Relaxed structures: C2/c LaNbO4(010) on C2/c PrNbO4(010)

1 cell of LaNbO4(010) on 1 of PrNbO4(010), with [001] along [001]; the film is strained by +0.1% and −1.3% in the plane and +0.8% along its normal. The learned potential PET-MAD placed the film on the substrate, for up to three pairs of terminations. DFT then relaxed up to 6 Å on each side of the interface, with the rest of the substrate held and the rest of the film rigid, and the same atoms of each slab alone.

The interface (8 La, 16 Nb, 64 O and 8 Pr atoms), relaxed in r2SCAN+rVV10:
96
Lattice="5.19 0 0 0.3667 5.4778 0 0 0 60.48" pbc="T T F"
O 0.321 1.069 7.802
O 2.64 4.428 7.802
Pr 4.072 2.744 8.677
Nb 1.295 0.007 8.919
O 2.525 1.27 9.725
O 0.44 4.215 9.725
O 5.042 1.328 10.523
O 3.113 4.154 10.523
Nb 3.893 0.003 11.305
Pr 1.483 2.743 11.616
O 2.708 0.819 12.472
O 5.439 4.66 12.474
O 5.271 1.91 13.52
O 2.881 3.567 13.52
Pr 1.297 0 14.407
Nb 4.076 2.739 14.666
O 2.968 1.425 15.501
O 5.184 4.053 15.501
O 0.373 1.425 16.248
O 2.589 4.053 16.248
Nb 1.481 2.739 17.083
Pr 3.893 0 17.342
O 2.676 1.91 18.229
O 0.286 3.567 18.229
O 0.103 0.829 19.209
O 2.859 4.649 19.209
Pr 4.076 2.739 20.096
Nb 1.298 0 20.355
O 2.405 1.314 21.19
O 0.556 4.164 21.19
O 5 1.314 21.937
O 3.151 4.164 21.937
Nb 3.893 0 22.772
Pr 1.481 2.739 23.031
O 2.698 0.829 23.918
O 5.454 4.649 23.918
O 5.269 1.911 24.913
O 2.885 3.565 24.912
Pr 1.664 5.476 25.797
Nb 4.075 2.737 26.061
O 2.965 1.425 26.894
O 5.191 4.044 26.897
O 0.367 1.419 27.646
O 2.598 4.048 27.644
Nb 1.48 2.736 28.47
Pr 4.259 5.473 28.748
O 2.665 1.903 29.621
O 0.297 3.566 29.623
O 0.106 0.809 30.643
O 2.854 4.659 30.643
La 4.074 2.733 31.522
Nb 1.663 5.472 31.804
O 2.409 1.294 32.646
O 0.551 4.169 32.644
O 5.006 1.298 33.39
O 3.143 4.166 33.391
Nb 4.256 5.472 34.224
La 1.478 2.732 34.516
O 2.709 0.815 35.389
O 5.438 4.65 35.388
O 5.256 1.914 36.432
O 2.89 3.551 36.432
La 1.661 5.471 37.3
Nb 4.073 2.732 37.597
O 2.952 1.429 38.429
O 5.193 4.036 38.429
O 0.357 1.429 39.169
O 2.598 4.035 39.168
Nb 1.478 2.732 40.001
La 4.256 5.471 40.298
O 2.661 1.914 41.166
O 0.294 3.551 41.166
O 0.111 0.812 42.209
O 2.844 4.653 42.209
La 4.073 2.732 43.077
Nb 1.661 5.471 43.374
O 2.415 1.297 44.206
O 0.541 4.168 44.206
O 5.01 1.297 44.945
O 3.136 4.168 44.946
Nb 4.256 5.471 45.778
La 1.478 2.732 46.075
O 2.706 0.812 46.943
O 5.439 4.653 46.943
O 5.257 1.921 47.994
O 2.884 3.546 47.996
La 1.663 5.476 48.843
Nb 4.073 2.735 49.163
O 2.927 1.405 49.941
O 5.222 4.063 49.941
O 0.252 1.472 50.739
O 2.707 4 50.738
Nb 1.475 2.74 51.545
La 4.253 5.476 51.787
O 2.452 1.682 52.662
O 0.503 3.802 52.662

The slab of C2/c PrNbO4(010) alone (8 Nb, 32 O and 8 Pr atoms), relaxed in r2SCAN+rVV10:
48
Lattice="5.19 0 0 0.3667 5.4778 0 0 0 35.84" pbc="T T F"
O 0.321 1.069 7.003
O 2.64 4.428 7.003
Pr 4.072 2.744 7.878
Nb 1.295 0.007 8.12
O 2.525 1.27 8.926
O 0.44 4.215 8.925
O 5.042 1.328 9.724
O 3.113 4.154 9.724
Nb 3.893 0.003 10.506
Pr 1.483 2.743 10.817
O 2.708 0.819 11.673
O 5.439 4.66 11.675
O 5.271 1.91 12.721
O 2.881 3.567 12.721
Pr 1.297 0 13.608
Nb 4.076 2.739 13.867
O 2.968 1.425 14.702
O 5.184 4.053 14.702
O 0.373 1.425 15.448
O 2.589 4.053 15.448
Nb 1.481 2.739 16.283
Pr 3.893 0 16.543
O 2.676 1.91 17.429
O 0.286 3.567 17.429
O 0.103 0.829 18.41
O 2.859 4.649 18.41
Pr 4.076 2.739 19.297
Nb 1.298 0 19.556
O 2.405 1.314 20.391
O 0.556 4.164 20.391
O 5 1.314 21.137
O 3.151 4.164 21.137
Nb 3.893 0 21.972
Pr 1.481 2.739 22.231
O 2.698 0.829 23.118
O 5.454 4.649 23.118
O 5.265 1.91 24.123
O 2.886 3.567 24.124
Pr 1.298 0 24.995
Nb 4.076 2.739 25.277
O 2.924 1.419 26.066
O 5.227 4.059 26.065
O 0.255 1.453 26.872
O 2.704 4.023 26.873
Nb 1.481 2.737 27.68
Pr 4.259 5.476 27.892
O 2.463 1.679 28.787
O 0.497 3.795 28.786

The strained slab of C2/c LaNbO4(010) alone (8 La, 8 Nb and 32 O atoms), relaxed in r2SCAN+rVV10:
48
Lattice="5.19 0 0 0.3667 5.4778 0 0 0 35.84" pbc="T T F"
O 0.327 1.052 6.931
O 2.616 4.408 6.932
La 4.066 2.729 7.795
Nb 1.654 5.469 8.057
O 2.535 1.257 8.855
O 0.407 4.2 8.854
O 5.052 1.304 9.65
O 3.081 4.153 9.651
Nb 4.25 5.467 10.431
La 1.471 2.728 10.755
O 2.708 0.809 11.607
O 5.425 4.646 11.606
O 5.25 1.908 12.664
O 2.883 3.546 12.664
La 1.655 5.466 13.532
Nb 4.066 2.727 13.83
O 2.946 1.423 14.662
O 5.187 4.03 14.662
O 0.351 1.423 15.401
O 2.592 4.03 15.401
Nb 1.471 2.727 16.233
La 4.25 5.466 16.53
O 2.655 1.908 17.399
O 0.288 3.546 17.399
O 0.105 0.807 18.441
O 2.838 4.647 18.441
La 4.066 2.727 19.309
Nb 1.655 5.466 19.607
O 2.408 1.291 20.439
O 0.534 4.162 20.439
O 5.004 1.291 21.178
O 3.13 4.162 21.178
Nb 4.25 5.466 22.01
La 1.471 2.727 22.308
O 2.7 0.807 23.176
O 5.433 4.647 23.176
O 5.251 1.915 24.226
O 2.877 3.54 24.228
La 1.657 5.47 25.076
Nb 4.066 2.73 25.395
O 2.921 1.4 26.174
O 5.216 4.058 26.174
O 0.246 1.466 26.971
O 2.701 3.994 26.97
Nb 1.469 2.734 27.777
La 4.246 5.471 28.019
O 2.445 1.677 28.895
O 0.497 3.797 28.894
